Relaxed structures from a DFT study of gaseous GeH3(NMe2); name: (dimethylamino)germane

They can include metastable forms and fragments. An ion may have rearranged or come apart. Learned potentials proposed many of the starting structures.

The cation of GeH3(NMe2) (2 C, 1 Ge, 9 H and 1 N atoms, charge +1, doublet), relaxed in ωB97X-D3(BJ):
13
pbc="F F F"
Ge 1.165 1.107 -0.884
H 2.063 1.585 0.251
H 0.262 2.155 -1.514
H 1.827 0.127 -1.846
C -1.52 0.098 -0.037
N -0.091 -0.052 0.066
C 0.408 -1.133 0.879
H -2.005 -0.158 0.918
H -1.884 -0.617 -0.802
H -1.785 1.114 -0.356
H 1.485 -1.279 0.727
H -0.146 -2.06 0.656
H 0.22 -0.885 1.942
